Relaxed structures: P63/mmc Ru(0001) on R-3m CdCl2(0001)

13 cells of Ru(0001) on 7 of CdCl2(0001), with [2-750] along [41-50]; the film is strained by +4.4% and +4.4% in the plane and −2.1% along its normal. The learned potential PET-MAD placed the film on the substrate, for up to three pairs of terminations. DFT then relaxed up to 6 Å on each side of the interface, with the rest of the substrate held and the rest of the film rigid, and the same atoms of each slab alone.

The interface (Cd28Cl56Ru78), relaxed in r2SCAN+rVV10:
162
Lattice="-1.9201 9.977 0 -7.6803 -6.6513 0 0 0 48" pbc="T T F"
Cl -7.683 -2.219 7.458
Cl -3.843 -2.219 7.458
Cl -5.763 1.107 7.458
Cl -1.923 1.107 7.458
Cl -7.683 4.432 7.458
Cl -3.843 4.432 7.458
Cl -1.923 7.758 7.458
Cd -5.762 -3.326 8.901
Cd -7.682 -0.001 8.901
Cd -3.842 -0.001 8.901
Cd -0.002 -0.001 8.901
Cd -5.762 3.325 8.901
Cd -1.922 3.325 8.901
Cd -3.842 6.65 8.901
Cl -7.683 -4.435 10.337
Cl -5.763 -1.109 10.337
Cl -1.923 -1.109 10.337
Cl -7.683 2.217 10.337
Cl -3.843 2.217 10.337
Cl -5.763 5.542 10.337
Cl -1.923 5.542 10.337
Cl -5.76 -3.326 13.298
Cl -7.68 0 13.298
Cl -3.84 0 13.298
Cl 0 0 13.298
Cl -5.76 3.326 13.298
Cl -1.92 3.326 13.298
Cl -3.84 6.651 13.298
Cd -7.68 -4.434 14.738
Cd -5.76 -1.109 14.738
Cd -1.92 -1.109 14.738
Cd -7.68 2.217 14.738
Cd -3.84 2.217 14.738
Cd -5.76 5.543 14.738
Cd -1.92 5.543 14.738
Cl -7.68 -2.217 16.177
Cl -3.84 -2.217 16.177
Cl -5.76 1.109 16.177
Cl -1.92 1.109 16.177
Cl -7.68 4.434 16.177
Cl -3.84 4.434 16.177
Cl -1.92 7.76 16.177
Cl -7.68 -4.434 19.09
Cl -5.76 -1.109 19.09
Cl -1.92 -1.109 19.09
Cl -7.68 2.217 19.09
Cl -3.84 2.217 19.09
Cl -5.76 5.543 19.09
Cl -1.92 5.543 19.09
Cd -7.68 -2.217 20.53
Cd -3.84 -2.217 20.53
Cd -5.76 1.109 20.53
Cd -1.92 1.109 20.53
Cd -7.68 4.434 20.53
Cd -3.84 4.434 20.53
Cd -1.92 7.76 20.53
Cl -5.76 -3.326 21.969
Cl -7.68 0 21.969
Cl -3.84 0 21.969
Cl 0 0 21.969
Cl -5.76 3.326 21.969
Cl -1.92 3.326 21.969
Cl -3.84 6.651 21.969
Cl -7.679 -2.244 24.731
Cl -3.866 4.45 24.726
Cl -1.893 7.776 24.724
Cl -7.681 4.438 24.903
Cl -3.876 -2.085 25.057
Cl -2.021 1.02 25.067
Cl -5.627 1.073 25.072
Cd -7.693 0.043 26.093
Cd -1.879 3.322 26.091
Cd -3.869 6.625 26.084
Cd -5.753 -3.293 26.224
Cd -0.032 -0.009 26.218
Cd -5.736 3.31 26.224
Cl -1.919 5.552 27.662
Cl -7.709 -4.434 27.807
Cl -6.337 -1.343 27.827
Cl -7.67 2.202 27.798
Cl -3.751 2.849 27.824
Cl -5.745 5.576 27.8
Cl -3.354 8.49 27.816
Cd -3.845 0.011 28.079
Ru -1.925 5.556 30.25
Ru -7.263 -6.217 30.349
Ru -6.756 -1.349 30.305
Ru -7.945 1.245 30.299
Ru -0.726 2.953 30.299
Ru -3.574 3.215 30.303
Ru -4.782 5.825 30.299
Ru -3.135 8.153 30.303
Ru -5.611 -3.896 30.353
Ru -3.993 -1.606 30.38
Ru -2.373 0.688 30.382
Ru -5.175 0.95 30.38
Ru -6.341 3.489 30.351
Ru -8.146 -0.406 32.25
Ru -2.065 3.941 32.247
Ru -3.257 6.475 32.249
Ru -4.147 -3.252 32.323
Ru -6.959 -2.978 32.289
Ru -2.517 -0.939 32.317
Ru -5.333 -0.673 32.318
Ru -0.876 1.387 32.316
Ru -3.699 1.641 32.316
Ru -6.527 1.896 32.321
Ru -9.304 2.135 32.288
Ru -4.878 4.2 32.288
Ru -7.687 4.442 32.316
Ru -7.242 -6.211 34.391
Ru -5.627 -3.897 34.394
Ru -3.991 -1.602 34.392
Ru -6.819 -1.34 34.372
Ru -2.359 0.704 34.388
Ru -5.174 0.967 34.39
Ru -7.987 1.203 34.385
Ru -0.751 3.021 34.381
Ru -3.535 3.28 34.373
Ru -6.343 3.523 34.393
Ru -1.921 5.566 34.365
Ru -4.714 5.821 34.382
Ru -3.098 8.105 34.372
Ru -4.147 -3.227 36.472
Ru -6.954 -2.971 36.472
Ru -2.523 -0.924 36.472
Ru -5.329 -0.669 36.472
Ru -8.135 -0.413 36.472
Ru -0.898 1.378 36.472
Ru -3.704 1.634 36.472
Ru -6.51 1.89 36.472
Ru -9.317 2.145 36.472
Ru -2.079 3.936 36.472
Ru -4.886 4.192 36.472
Ru -7.692 4.448 36.472
Ru -3.261 6.494 36.472
Ru -7.248 -6.21 38.575
Ru -5.623 -3.908 38.575
Ru -3.999 -1.605 38.575
Ru -6.805 -1.349 38.575
Ru -2.374 0.697 38.575
Ru -5.18 0.953 38.575
Ru -7.987 1.209 38.575
Ru -0.749 2.999 38.575
Ru -3.556 3.255 38.575
Ru -6.362 3.511 38.575
Ru -1.931 5.558 38.575
Ru -4.737 5.814 38.575
Ru -3.113 8.116 38.575
Ru -4.147 -3.226 40.572
Ru -6.954 -2.97 40.572
Ru -2.523 -0.923 40.572
Ru -5.329 -0.668 40.572
Ru -8.135 -0.412 40.572
Ru -0.898 1.379 40.572
Ru -3.704 1.635 40.572
Ru -6.51 1.891 40.572
Ru -9.317 2.147 40.572
Ru -2.079 3.937 40.572
Ru -4.886 4.193 40.572
Ru -7.692 4.449 40.572
Ru -3.261 6.495 40.572

The strained slab of P63/mmc Ru(0001) alone (Ru78), relaxed in r2SCAN+rVV10:
78
Lattice="-1.9201 9.977 0 -7.6803 -6.6513 0 0 0 24" pbc="T T F"
Ru -7.235 -6.216 6.889
Ru -5.611 -3.914 6.889
Ru -3.986 -1.611 6.889
Ru -6.792 -1.355 6.889
Ru -2.361 0.691 6.889
Ru -5.168 0.947 6.889
Ru -7.974 1.203 6.889
Ru -0.737 2.994 6.889
Ru -3.543 3.249 6.889
Ru -6.349 3.505 6.889
Ru -1.918 5.552 6.889
Ru -4.725 5.808 6.889
Ru -3.1 8.11 6.889
Ru -4.138 -3.229 8.866
Ru -6.945 -2.973 8.866
Ru -2.514 -0.926 8.866
Ru -5.32 -0.671 8.866
Ru -8.126 -0.415 8.866
Ru -0.889 1.376 8.866
Ru -3.695 1.632 8.866
Ru -6.502 1.888 8.866
Ru -9.308 2.143 8.866
Ru -2.071 3.934 8.866
Ru -4.877 4.19 8.866
Ru -7.683 4.446 8.866
Ru -3.252 6.492 8.866
Ru -7.232 -6.201 10.947
Ru -5.608 -3.898 10.947
Ru -3.983 -1.596 10.947
Ru -6.789 -1.34 10.947
Ru -2.358 0.706 10.947
Ru -5.165 0.962 10.947
Ru -7.971 1.218 10.947
Ru -0.734 3.009 10.947
Ru -3.54 3.265 10.947
Ru -6.346 3.52 10.947
Ru -1.915 5.567 10.947
Ru -4.722 5.823 10.947
Ru -3.097 8.125 10.947
Ru -4.139 -3.225 13.033
Ru -6.945 -2.969 13.033
Ru -2.514 -0.923 13.033
Ru -5.321 -0.667 13.033
Ru -8.127 -0.411 13.033
Ru -0.89 1.379 13.033
Ru -3.696 1.635 13.033
Ru -6.502 1.891 13.033
Ru -9.309 2.147 13.033
Ru -2.071 3.938 13.033
Ru -4.878 4.194 13.033
Ru -7.684 4.449 13.033
Ru -3.253 6.496 13.033
Ru -7.24 -6.209 15.137
Ru -5.615 -3.906 15.137
Ru -3.991 -1.604 15.137
Ru -6.797 -1.348 15.137
Ru -2.366 0.699 15.137
Ru -5.172 0.954 15.137
Ru -7.979 1.21 15.137
Ru -0.741 3.001 15.137
Ru -3.548 3.257 15.137
Ru -6.354 3.513 15.137
Ru -1.923 5.559 15.137
Ru -4.729 5.815 15.137
Ru -3.104 8.117 15.137
Ru -4.139 -3.224 17.133
Ru -6.945 -2.968 17.133
Ru -2.514 -0.922 17.133
Ru -5.321 -0.666 17.133
Ru -8.127 -0.41 17.133
Ru -0.89 1.381 17.133
Ru -3.696 1.636 17.133
Ru -6.502 1.892 17.133
Ru -9.309 2.148 17.133
Ru -2.071 3.939 17.133
Ru -4.878 4.194 17.133
Ru -7.684 4.45 17.133
Ru -3.253 6.497 17.133
